Relaxed structures: Pm-3m HoTl(110) on I-4 Ni3P(110)

4 cells of HoTl(110) on 3 of Ni3P(110), with [1-1-1] along [1-1-1]; the film is strained by +2.6% and +0.2% in the plane and −1.5% along its normal. The learned potential PET-MAD placed the film on the substrate, for up to three pairs of terminations. DFT then relaxed up to 6 Å on each side of the interface, with the rest of the substrate held and the rest of the film rigid, and the same atoms of each slab alone.

The interface (20 Ho, 72 Ni, 24 P and 20 Tl atoms), relaxed in r2SCAN+rVV10:
136
Lattice="-2.1585 6.2539 0 -10.7924 -6.2539 0 0 0 38.4" pbc="T T F"
Ni -10.772 -3.299 7.34
Ni -6.455 -3.299 7.34
Ni -11.756 -0.89 7.296
Ni -7.439 -0.89 7.296
Ni -3.122 -0.89 7.296
Ni -4.296 2.955 7.34
P -9.606 -1.519 7.467
P -5.288 -1.519 7.467
P -3.13 4.735 7.467
Ni -9.69 0.662 7.576
Ni -5.373 0.662 7.576
Ni -1.056 0.662 7.576
P -9.674 -5.053 7.89
P -7.516 1.201 7.89
P -3.199 1.2 7.89
Ni -8.537 -3.221 8.37
Ni -6.378 3.033 8.37
Ni -2.061 3.033 8.37
Ni -10.809 -1.93 9.423
Ni -6.492 -1.93 9.423
Ni -8.626 -0.668 9.364
Ni -4.309 -0.668 9.364
Ni -4.333 4.324 9.423
Ni -2.15 5.585 9.364
Ni -10.803 -4.321 9.727
Ni -8.645 1.933 9.727
Ni -4.328 1.933 9.727
Ni -10.806 0.707 9.855
Ni -6.489 0.707 9.855
Ni -2.172 0.707 9.855
Ni -8.592 -2.913 10.756
Ni -6.433 3.34 10.756
Ni -2.116 3.341 10.756
P -9.798 -1.033 11.087
P -5.481 -1.033 11.087
P -3.323 5.221 11.087
P -9.635 -4.612 11.618
P -7.477 1.642 11.618
P -3.16 1.642 11.618
Ni -11.951 -0.632 11.665
Ni -7.634 -0.632 11.665
Ni -3.317 -0.632 11.665
Ni -10.813 -2.801 11.984
Ni -6.497 -2.801 11.984
Ni -9.612 1.045 12.042
Ni -5.295 1.045 12.042
Ni -0.979 1.045 12.042
Ni -4.338 3.453 11.984
Ni -3.121 5.214 13.344
Ni -8.643 -3.428 13.369
Ni -9.619 -1.033 13.371
Ni -5.306 -1.037 13.357
Ni -6.489 2.817 13.369
Ni -2.164 2.825 13.372
Ni -9.793 -5.588 13.723
P -3.156 -1.631 13.732
Ni -7.64 0.658 13.73
Ni -3.342 0.677 13.716
P -11.787 -1.619 13.774
P -7.474 -1.623 13.771
P -9.782 1.06 14.305
P -5.46 1.058 14.31
P -1.16 1.081 14.31
Ni -6.434 -3.322 14.641
Ni -4.266 2.937 14.643
Ni -10.739 -3.303 14.652
Ni -2.174 -0.643 15.447
Ni -6.452 -0.653 15.534
Ni -4.345 -1.897 15.621
Ni -10.801 -0.673 15.555
Ni -2.195 4.328 15.642
Ni -8.651 -1.914 15.66
Ni -6.54 1.983 15.938
Ni -8.672 -4.278 15.959
Ni -2.194 1.961 16.024
Ni -10.754 -5.508 16.052
Ni -8.63 0.654 16.106
Ni -4.281 0.719 16.124
Ni -6.379 -2.862 16.992
Ni -4.261 3.432 17.002
Ni -10.685 -2.938 17.07
P -11.904 -1.132 17.435
P -7.58 -0.997 17.403
P -3.321 -0.99 17.375
Ni -1.148 -0.597 17.694
P -5.348 1.718 17.748
P -9.675 1.606 17.781
P -1.029 1.587 17.91
Ni -9.762 -0.616 18.045
Ni -5.503 -0.452 18.037
Ni -9.67 -5.286 18.231
Ni -8.515 -2.806 18.212
Ni -2.178 3.404 18.216
Ni -6.486 3.532 18.193
Ni -7.533 1.14 18.275
Ni -3.231 0.979 18.432
Ho -10.369 -3.177 19.977
Ho -1.113 -0.619 20.189
Ho -7.791 -0.741 20.265
Tl -6.639 -3.723 20.362
Tl -4.415 -0.975 20.421
Ho -5.587 2.113 20.399
Tl -10.943 -0.031 20.529
Tl -2.545 2.51 20.692
Tl -10.988 -5.117 22.938
Ho -5.62 -2.201 23.008
Tl -8.902 -2.149 23.003
Ho -12.097 -2.013 23.004
Ho -3.406 0.756 23.03
Tl -4.494 3.933 23.028
Tl -6.729 0.875 23.073
Ho -9.886 1.076 23.069
Ho -9.921 -3.762 25.64
Tl -6.683 -3.762 25.64
Tl -11 -0.635 25.64
Ho -7.762 -0.635 25.64
Tl -4.524 -0.635 25.64
Ho -1.287 -0.635 25.64
Ho -5.604 2.492 25.64
Tl -2.366 2.492 25.64
Tl -10.996 -5.326 28.266
Ho -12.076 -2.198 28.268
Tl -8.838 -2.199 28.266
Ho -5.601 -2.198 28.268
Ho -9.918 0.929 28.268
Tl -6.679 0.928 28.266
Ho -3.442 0.929 28.268
Tl -4.521 4.055 28.266
Ho -9.921 -3.77 30.914
Ho -7.762 -0.643 30.914
Ho -1.287 -0.642 30.914
Ho -5.604 2.484 30.914
Tl -6.678 -3.77 31.026
Tl -10.995 -0.643 31.026
Tl -4.52 -0.643 31.026
Tl -2.361 2.484 31.026

The strained slab of Pm-3m HoTl(110) alone (20 Ho and 20 Tl atoms), relaxed in r2SCAN+rVV10:
40
Lattice="-2.1585 6.2539 0 -10.7924 -6.2539 0 0 0 24" pbc="T T F"
Tl -10.801 -0.886 6.633
Tl -4.324 -0.889 6.633
Tl -8.58 2.333 6.629
Tl -2.105 2.336 6.63
Ho -9.697 -3.935 6.788
Ho -7.607 -0.754 6.794
Ho -5.38 2.316 6.785
Ho -3.292 5.502 6.794
Tl -11.006 -5.354 9.38
Ho -12.097 -2.246 9.429
Tl -8.855 -2.226 9.378
Ho -5.622 -2.244 9.429
Ho -9.933 0.883 9.436
Tl -6.689 0.902 9.379
Ho -3.456 0.88 9.437
Tl -4.538 4.023 9.377
Ho -9.942 -3.783 12.021
Tl -6.705 -3.783 12.021
Tl -11.022 -0.656 12.021
Ho -7.784 -0.656 12.021
Tl -4.546 -0.656 12.021
Ho -1.308 -0.656 12.021
Ho -5.625 2.471 12.021
Tl -2.388 2.471 12.021
Tl -11.018 -5.347 14.647
Ho -12.098 -2.219 14.649
Tl -8.86 -2.22 14.647
Ho -5.622 -2.219 14.649
Ho -9.94 0.908 14.649
Tl -6.701 0.907 14.647
Ho -3.464 0.908 14.649
Tl -4.543 4.034 14.647
Ho -9.943 -3.791 17.295
Ho -7.784 -0.663 17.295
Ho -1.309 -0.663 17.295
Ho -5.626 2.463 17.295
Tl -6.7 -3.791 17.407
Tl -11.017 -0.664 17.407
Tl -4.542 -0.664 17.407
Tl -2.383 2.463 17.407
